Relaxed structures from a DFT study of Sn on Si's site at the perfect 60° dislocation in Si (Fd-3m)

They can include metastable forms and reference structures, such as a clean host or a free molecule. Learned potentials proposed many of the starting structures, and made any amorphous part.

The defect in the dipole's cell (Si575Sn), relaxed in r2SCAN:
576
Lattice="18.2425 -18.9558 -1.0481 21.6862 18.9558 0.6063 0 0 15.3992" pbc="T T T"
Si 23.815 -0.398 -0.179
Si 25.943 0.475 -0.175
Si 17.624 -2.763 -0.061
Si 19.823 -16.2 0.008
Si 22.109 -15.403 0.022
Si 22.257 -5.926 0.049
Si 15.475 -3.598 0.007
Si 22.087 -3.561 -0.026
Si 24.287 -2.739 -0.003
Si 15.482 -15.431 0.064
Si 15.636 -13.081 0.134
Si 22.273 -13.035 0.071
Si 17.841 -12.251 0.087
Si 24.547 -12.273 0.112
Si 17.889 -9.892 0.106
Si 24.593 -9.878 0.108
Si 20.099 -9.087 0.082
Si 13.499 -6.833 0.145
Si 20.047 -6.724 0.05
Si 26.841 -6.652 0.123
Si 15.641 -5.951 0.086
Si 11.298 -3.18 0.142
Si 13.54 -9.151 0.174
Si 26.849 -9.079 0.168
Si 29.093 -5.761 0.184
Si 29.085 -3.301 0.169
Si 11.34 -9.88 0.341
Si 31.543 -2.629 0.349
Si 10.892 -0.932 0.331
Si 32.234 -0.32 0.445
Si 9.128 -6.142 0.481
Si 38.802 -0.424 0.512
Si 34.509 0.401 0.515
Si 6.913 -6.783 0.603
Si 9.144 -3.857 0.586
Si 34.949 2.736 0.727
Si 4.992 -2.747 0.754
Si 30.793 3.845 0.895
Si 33.024 6.771 0.878
Si 5.436 -0.412 0.967
Si 7.71 0.308 1.038
Si 1.15 0.412 0.973
Si 30.809 6.131 1
Si 29.048 0.915 1.148
Si 8.4 2.617 1.133
Si 28.597 9.868 1.14
Si 28.639 3.164 1.337
Si 10.842 3.285 1.343
Si 10.841 5.738 1.298
Si 26.437 6.82 1.337
Si 13.093 9.042 1.323
Si 26.398 9.138 1.307
Si 24.303 13.068 1.348
Si 17.676 5.91 1.433
Si 24.291 5.946 1.398
Si 13.097 6.621 1.364
Si 19.887 6.709 1.431
Si 19.837 9.072 1.4
Si 15.346 9.857 1.375
Si 22.047 9.879 1.375
Si 22.097 12.238 1.394
Si 15.393 12.253 1.372
Si 17.669 13.018 1.413
Si 24.46 15.419 1.416
Si 15.622 2.722 1.495
Si 22.305 2.749 1.544
Si 17.829 3.545 1.515
Si 24.45 3.597 1.482
Si 17.854 15.386 1.471
Si 20.133 16.187 1.479
Si 13.974 -0.459 1.674
Si 20.533 -0.413 1.728
Si 16.112 0.386 1.662
Si 22.709 0.407 1.736
Si 27.183 -0.288 1.756
Si 18.757 -15.399 1.944
Si 18.747 -3.57 1.883
Si 25.539 -3.498 1.943
Si 14.373 -2.809 1.926
Si 20.927 -2.761 1.874
Si 16.521 -16.237 1.968
Si 18.928 -13.039 2.001
Si 21.167 -12.239 1.996
Si 21.219 -9.871 2.006
Si 16.794 -9.099 2.036
Si 23.457 -9.082 2.023
Si 16.736 -6.746 2.012
Si 23.418 -6.701 1.985
Si 18.92 -5.93 1.967
Si 25.652 -5.883 2.023
Si 12.362 -3.908 2.046
Si 27.782 -2.606 2.018
Si 14.575 -12.262 2.067
Si 14.61 -9.925 2.095
Si 27.975 -9.924 2.111
Si 30.229 -6.621 2.135
Si 12.435 -6.19 2.122
Si 32.519 -5.881 2.243
Si 10.236 -9.162 2.305
Si 32.641 -3.493 2.282
Si 34.991 -2.761 2.345
Si 31.17 0.714 2.265
Si 10.229 -6.862 2.366
Si 35.503 -0.43 2.436
Si 8.126 -2.952 2.546
Si 37.773 0.381 2.453
Si 5.866 -5.963 2.551
Si 5.941 -3.637 2.646
Si 33.955 3.615 2.669
Si 10.846 -0.899 2.775
Si 31.751 2.939 2.76
Si 34.055 5.945 2.774
Si 2.193 -0.398 2.898
Si 4.481 0.405 2.936
Si 8.569 -0.67 2.958
Si 4.954 2.742 2.994
Si 29.715 6.83 2.975
Si 29.697 9.133 3.036
Si 7.3 3.463 3.06
Si 7.42 5.854 3.093
Si 27.55 6.05 3.242
Si 9.709 6.596 3.198
Si 11.964 9.898 3.221
Si 25.309 9.937 3.226
Si 12.15 2.621 3.323
Si 14.289 5.869 3.309
Si 16.521 6.689 3.346
Si 23.186 6.736 3.319
Si 16.484 9.069 3.31
Si 23.135 9.088 3.294
Si 18.722 9.857 3.326
Si 18.775 12.226 3.335
Si 25.345 12.262 3.258
Si 21.016 13.028 3.33
Si 25.556 2.803 3.417
Si 14.397 3.488 3.386
Si 21.171 3.559 3.447
Si 27.645 3.725 3.369
Si 21.005 5.917 3.362
Si 21.199 15.389 3.392
Si 23.44 16.22 3.372
Si 12.69 0.303 3.503
Si 18.989 2.747 3.462
Si 17.217 -0.427 3.629
Si 19.378 0.4 3.622
Si 23.924 -0.389 3.681
Si 26.091 0.493 3.682
Si 22.104 -3.555 3.814
Si 17.626 -2.769 3.796
Si 24.319 -2.738 3.836
Si 19.822 -16.197 3.858
Si 15.465 -15.432 3.9
Si 22.104 -15.395 3.87
Si 22.271 -13.03 3.919
Si 17.839 -12.252 3.935
Si 20.1 -9.086 3.929
Si 20.049 -6.721 3.896
Si 15.639 -5.958 3.942
Si 22.261 -5.923 3.896
Si 15.482 -3.604 3.852
Si 11.221 -3 3.856
Si 15.629 -13.077 3.971
Si 24.545 -12.268 3.958
Si 17.888 -9.892 3.954
Si 24.593 -9.875 3.956
Si 26.849 -9.077 4.016
Si 13.511 -6.873 4.049
Si 26.838 -6.651 3.97
Si 29.09 -5.763 4.031
Si 29.079 -3.312 3.977
Si 13.542 -9.183 4.053
Si 11.337 -9.904 4.197
Si 31.506 -2.639 4.189
Si 32.06 -0.302 4.206
Si 9.137 -6.096 4.319
Si 34.404 0.409 4.324
Si 6.923 -6.755 4.444
Si 9.136 -3.798 4.411
Si 38.808 -0.43 4.364
Si 5.02 -2.748 4.62
Si 34.923 2.735 4.56
Si 33.014 6.743 4.736
Si 1.136 0.418 4.816
Si 30.801 3.786 4.769
Si 5.539 -0.424 4.857
Si 30.8 6.084 4.862
Si 7.882 0.288 4.975
Si 8.434 2.624 4.994
Si 28.6 9.892 4.984
Si 26.425 6.859 5.131
Si 26.394 9.169 5.127
Si 10.857 3.295 5.2
Si 10.848 5.745 5.15
Si 24.293 5.951 5.236
Si 13.099 6.633 5.211
Si 13.089 9.059 5.166
Si 15.345 9.859 5.225
Si 22.049 9.878 5.228
Si 22.1 12.238 5.246
Si 15.392 12.252 5.224
Si 24.31 13.063 5.209
Si 15.613 2.719 5.343
Si 28.716 2.986 5.324
Si 24.441 3.599 5.322
Si 17.674 5.906 5.284
Si 19.886 6.705 5.284
Si 19.838 9.07 5.252
Si 17.667 13.015 5.262
Si 17.837 15.381 5.311
Si 24.48 15.417 5.279
Si 20.121 16.184 5.322
Si 22.298 2.754 5.384
Si 17.826 3.539 5.366
Si 13.842 -0.505 5.498
Si 16.009 0.372 5.498
Si 22.706 0.411 5.545
Si 20.544 -0.414 5.554
Si 18.752 -3.574 5.731
Si 20.931 -2.762 5.713
Si 27.244 -0.315 5.674
Si 16.506 -16.233 5.81
Si 18.749 -15.403 5.793
Si 21.164 -12.242 5.847
Si 23.414 -6.706 5.836
Si 18.928 -5.932 5.818
Si 12.29 -3.739 5.81
Si 25.534 -3.508 5.792
Si 14.376 -2.813 5.765
Si 27.784 -2.639 5.837
Si 18.924 -13.042 5.851
Si 14.593 -12.276 5.922
Si 21.216 -9.874 5.856
Si 16.8 -9.097 5.887
Si 23.455 -9.086 5.873
Si 16.745 -6.743 5.862
Si 12.387 -6.064 5.939
Si 25.649 -5.891 5.874
Si 14.628 -9.95 5.955
Si 27.975 -9.919 5.96
Si 30.228 -6.614 5.985
Si 10.239 -9.144 6.145
Si 32.518 -5.87 6.09
Si 32.64 -3.478 6.124
Si 10.221 -6.842 6.205
Si 34.99 -2.756 6.188
Si 35.463 -0.418 6.245
Si 31.369 0.657 6.222
Si 37.752 0.385 6.283
Si 5.883 -5.958 6.407
Si 8.188 -2.951 6.42
Si 29.09 0.885 6.404
Si 5.985 -3.628 6.512
Si 33.999 3.624 6.533
Si 31.812 2.939 6.633
Si 34.072 5.95 6.629
Si 2.173 -0.394 6.725
Si 4.442 0.417 6.745
Si 4.953 2.748 6.835
Si 29.707 6.851 6.814
Si 8.771 -0.728 6.916
Si 7.3 3.478 6.9
Si 7.419 5.865 6.938
Si 29.7 9.151 6.876
Si 9.709 6.603 7.045
Si 27.573 3.895 7.133
Si 27.502 6.177 7.058
Si 23.142 9.085 7.145
Si 11.964 9.903 7.07
Si 25.327 9.911 7.086
Si 25.363 12.248 7.114
Si 12.152 2.59 7.181
Si 25.55 2.814 7.245
Si 14.394 3.477 7.236
Si 14.285 5.86 7.154
Si 21.015 5.915 7.213
Si 16.517 6.684 7.195
Si 23.198 6.732 7.169
Si 16.481 9.064 7.157
Si 18.719 9.855 7.174
Si 18.772 12.222 7.183
Si 21.011 13.026 7.178
Si 21.192 15.385 7.231
Si 23.426 16.224 7.209
Si 18.995 2.746 7.311
Si 21.179 3.555 7.3
Si 17.219 -0.422 7.446
Si 12.753 0.276 7.426
Si 23.811 -0.398 7.511
Si 19.394 0.399 7.452
Si 25.941 0.472 7.482
Si 17.625 -2.764 7.639
Si 19.824 -16.201 7.706
Si 22.109 -15.403 7.72
Si 20.047 -6.725 7.75
Si 22.257 -5.927 7.747
Si 15.476 -3.599 7.707
Si 22.086 -3.562 7.657
Si 24.286 -2.739 7.668
Si 15.481 -15.432 7.763
Si 15.635 -13.081 7.832
Si 22.273 -13.035 7.77
Si 17.841 -12.251 7.786
Si 24.547 -12.273 7.811
Si 17.888 -9.892 7.805
Si 24.593 -9.878 7.807
Si 20.099 -9.088 7.78
Si 13.499 -6.833 7.844
Si 26.84 -6.652 7.819
Si 15.641 -5.951 7.786
Si 29.083 -3.3 7.803
Si 11.299 -3.18 7.843
Si 13.54 -9.15 7.873
Si 26.849 -9.079 7.866
Si 29.091 -5.76 7.887
Si 11.341 -9.879 8.041
Si 10.893 -0.932 8.031
Si 31.54 -2.629 8.052
Si 32.231 -0.319 8.143
Si 9.128 -6.142 8.181
Si 38.802 -0.424 8.205
Si 34.507 0.4 8.214
Si 6.913 -6.783 8.303
Si 9.144 -3.857 8.287
Si 34.948 2.736 8.426
Si 4.992 -2.747 8.453
Si 30.794 3.848 8.593
Si 33.025 6.772 8.578
Si 5.436 -0.412 8.666
Si 7.71 0.308 8.737
Si 1.151 0.412 8.669
Si 30.809 6.133 8.699
Si 29.042 0.92 8.85
Si 8.4 2.617 8.832
Si 28.597 9.868 8.84
Si 28.64 3.168 9.037
Si 10.842 3.285 9.041
Si 10.841 5.738 8.994
Si 26.437 6.819 9.036
Si 13.094 9.041 9.005
Si 26.397 9.137 9.007
Si 24.303 13.068 9.047
Si 17.677 5.91 9.132
Si 24.295 5.939 9.095
Si 13.097 6.62 9.054
Si 19.888 6.708 9.13
Si 19.837 9.071 9.099
Si 15.345 9.857 9.072
Si 22.047 9.878 9.075
Si 22.097 12.237 9.093
Si 15.393 12.254 9.07
Si 17.669 13.018 9.109
Si 17.855 15.386 9.148
Si 24.46 15.419 9.115
Si 15.623 2.722 9.194
Si 22.307 2.749 9.242
Si 17.83 3.545 9.214
Si 24.456 3.587 9.176
Si 20.134 16.187 9.166
Si 13.975 -0.459 9.374
Si 20.535 -0.414 9.425
Si 27.146 -0.247 9.422
Si 16.114 0.385 9.362
Si 22.71 0.407 9.431
Si 18.759 -15.399 9.642
Si 18.753 -3.57 9.58
Si 25.501 -3.5 9.617
Si 14.375 -2.809 9.627
Si 20.936 -2.762 9.568
Si 27.689 -2.551 9.563
Si 16.524 -16.236 9.665
Si 18.929 -13.039 9.7
Si 21.167 -12.239 9.695
Si 21.218 -9.872 9.705
Si 16.795 -9.098 9.736
Si 23.455 -9.084 9.722
Si 16.737 -6.745 9.712
Si 23.418 -6.703 9.685
Si 18.921 -5.93 9.667
Si 25.653 -5.888 9.72
Si 12.364 -3.908 9.747
Si 14.575 -12.262 9.766
Si 14.611 -9.925 9.794
Si 27.974 -9.93 9.809
Si 30.241 -6.659 9.818
Si 12.435 -6.19 9.822
Si 32.524 -5.884 9.945
Si 10.236 -9.162 10.004
Si 32.69 -3.494 9.961
Si 35.023 -2.763 10.03
Si 31.171 0.713 9.967
Si 10.23 -6.862 10.066
Si 35.515 -0.427 10.129
Si 37.78 0.382 10.149
Si 8.125 -2.951 10.246
Si 5.865 -5.963 10.251
Si 5.939 -3.637 10.347
Si 33.955 3.616 10.369
Si 10.846 -0.899 10.476
Si 31.749 2.94 10.459
Si 34.055 5.946 10.473
Si 2.192 -0.398 10.595
Si 4.48 0.404 10.635
Si 8.569 -0.67 10.658
Si 4.953 2.741 10.693
Si 29.715 6.83 10.675
Si 29.697 9.132 10.736
Si 7.299 3.461 10.759
Si 7.418 5.852 10.792
Si 27.549 6.05 10.942
Si 9.708 6.592 10.896
Si 11.972 9.875 10.907
Si 25.308 9.937 10.925
Si 12.15 2.621 11.022
Si 14.287 5.871 11.004
Si 16.521 6.688 11.044
Si 23.189 6.731 11.018
Si 16.483 9.068 11.007
Si 23.136 9.084 10.993
Si 18.722 9.858 11.024
Si 18.776 12.226 11.032
Si 25.345 12.262 10.958
Si 21.016 13.028 11.028
Si 25.556 2.802 11.12
Si 14.397 3.489 11.083
Si 21.173 3.558 11.147
Si 27.645 3.725 11.07
Si 21.006 5.916 11.062
Si 21.195 15.389 11.086
Si 23.437 16.22 11.069
Si 12.69 0.303 11.202
Si 18.992 2.747 11.161
Si 17.22 -0.426 11.33
Si 19.383 0.399 11.322
Si 23.917 -0.388 11.381
Si 26.081 0.492 11.385
Si 22.105 -3.554 11.515
Si 17.633 -2.769 11.495
Si 24.317 -2.735 11.536
Si 19.821 -16.199 11.558
Si 15.477 -15.423 11.599
Si 22.102 -15.399 11.57
Si 22.267 -13.035 11.619
Si 17.843 -12.249 11.634
Si 20.101 -9.085 11.629
Si 20.05 -6.72 11.596
Si 15.64 -5.958 11.641
Si 22.263 -5.922 11.596
Si 15.487 -3.603 11.552
Si 11.221 -2.999 11.556
Si 15.634 -13.072 11.671
Si 24.539 -12.278 11.658
Si 17.89 -9.89 11.654
Si 24.583 -9.89 11.656
Si 26.836 -9.101 11.715
Si 13.512 -6.873 11.749
Si 26.823 -6.687 11.67
Si 29.095 -5.909 11.734
Sn 29.114 -3.271 11.661
Si 13.543 -9.183 11.753
Si 11.337 -9.904 11.896
Si 31.69 -2.588 11.899
Si 32.12 -0.257 11.907
Si 9.137 -6.097 12.018
Si 34.443 0.434 12.024
Si 6.923 -6.756 12.144
Si 9.136 -3.798 12.11
Si 38.809 -0.431 12.063
Si 5.017 -2.748 12.32
Si 34.938 2.752 12.26
Si 33.014 6.743 12.436
Si 1.136 0.417 12.515
Si 30.8 3.787 12.47
Si 5.537 -0.424 12.557
Si 30.8 6.085 12.562
Si 7.88 0.288 12.675
Si 8.433 2.623 12.693
Si 28.599 9.892 12.684
Si 10.848 5.744 12.85
Si 26.424 6.859 12.831
Si 26.394 9.17 12.827
Si 10.857 3.294 12.9
Si 24.294 5.948 12.938
Si 13.1 6.629 12.91
Si 13.091 9.052 12.865
Si 15.346 9.855 12.925
Si 22.048 9.878 12.926
Si 15.398 12.248 12.923
Si 22.098 12.239 12.945
Si 24.309 13.064 12.909
Si 15.612 2.722 13.042
Si 28.715 2.985 13.024
Si 24.443 3.595 13.03
Si 17.674 5.906 12.984
Si 19.886 6.706 12.983
Si 19.836 9.071 12.951
Si 17.67 13.014 12.961
Si 17.845 15.38 13.01
Si 24.475 15.418 12.979
Si 20.125 16.184 13.021
Si 22.299 2.755 13.085
Si 17.826 3.539 13.065
Si 13.843 -0.505 13.197
Si 16.009 0.374 13.198
Si 20.547 -0.414 13.257
Si 22.709 0.412 13.251
Si 18.758 -3.573 13.433
Si 20.938 -2.762 13.419
Si 27.217 -0.287 13.405
Si 16.509 -16.231 13.51
Si 18.751 -15.402 13.493
Si 21.164 -12.243 13.547
Si 23.414 -6.708 13.536
Si 18.929 -5.931 13.518
Si 12.292 -3.739 13.509
Si 25.502 -3.511 13.515
Si 14.378 -2.813 13.464
Si 18.924 -13.042 13.551
Si 14.594 -12.275 13.622
Si 21.215 -9.874 13.556
Si 16.8 -9.096 13.587
Si 23.453 -9.089 13.573
Si 16.746 -6.742 13.562
Si 12.387 -6.064 13.638
Si 25.65 -5.896 13.576
Si 14.629 -9.95 13.655
Si 27.974 -9.926 13.663
Si 30.24 -6.652 13.702
Si 27.697 -2.588 13.684
Si 10.24 -9.144 13.844
Si 32.524 -5.876 13.789
Si 32.692 -3.481 13.849
Si 10.221 -6.842 13.905
Si 35.021 -2.757 13.902
Si 31.376 0.658 13.923
Si 35.476 -0.415 13.95
Si 37.76 0.386 13.986
Si 5.882 -5.958 14.106
Si 8.186 -2.951 14.119
Si 29.094 0.883 14.1
Si 5.983 -3.628 14.211
Si 34.001 3.625 14.234
Si 31.812 2.941 14.334
Si 34.073 5.951 14.33
Si 2.171 -0.394 14.427
Si 4.44 0.416 14.445
Si 4.952 2.746 14.535
Si 29.707 6.851 14.514
Si 8.77 -0.727 14.615
Si 7.299 3.476 14.6
Si 7.417 5.862 14.638
Si 29.701 9.15 14.576
Si 9.708 6.598 14.747
Si 27.571 3.894 14.834
Si 27.502 6.176 14.758
Si 23.141 9.087 14.844
Si 11.971 9.88 14.783
Si 25.326 9.912 14.785
Si 25.362 12.249 14.814
Si 12.152 2.59 14.881
Si 14.393 3.479 14.937
Si 14.284 5.864 14.858
Si 21.014 5.915 14.913
Si 16.517 6.684 14.895
Si 23.197 6.734 14.869
Si 16.481 9.064 14.859
Si 18.719 9.855 14.875
Si 18.773 12.223 14.885
Si 21.011 13.026 14.879
Si 21.187 15.386 14.936
Si 23.422 16.224 14.912
Si 18.994 2.746 15.011
Si 25.548 2.816 14.964
Si 21.178 3.555 15.001
Si 17.219 -0.421 15.146
Si 12.752 0.277 15.125
Si 19.394 0.399 15.153
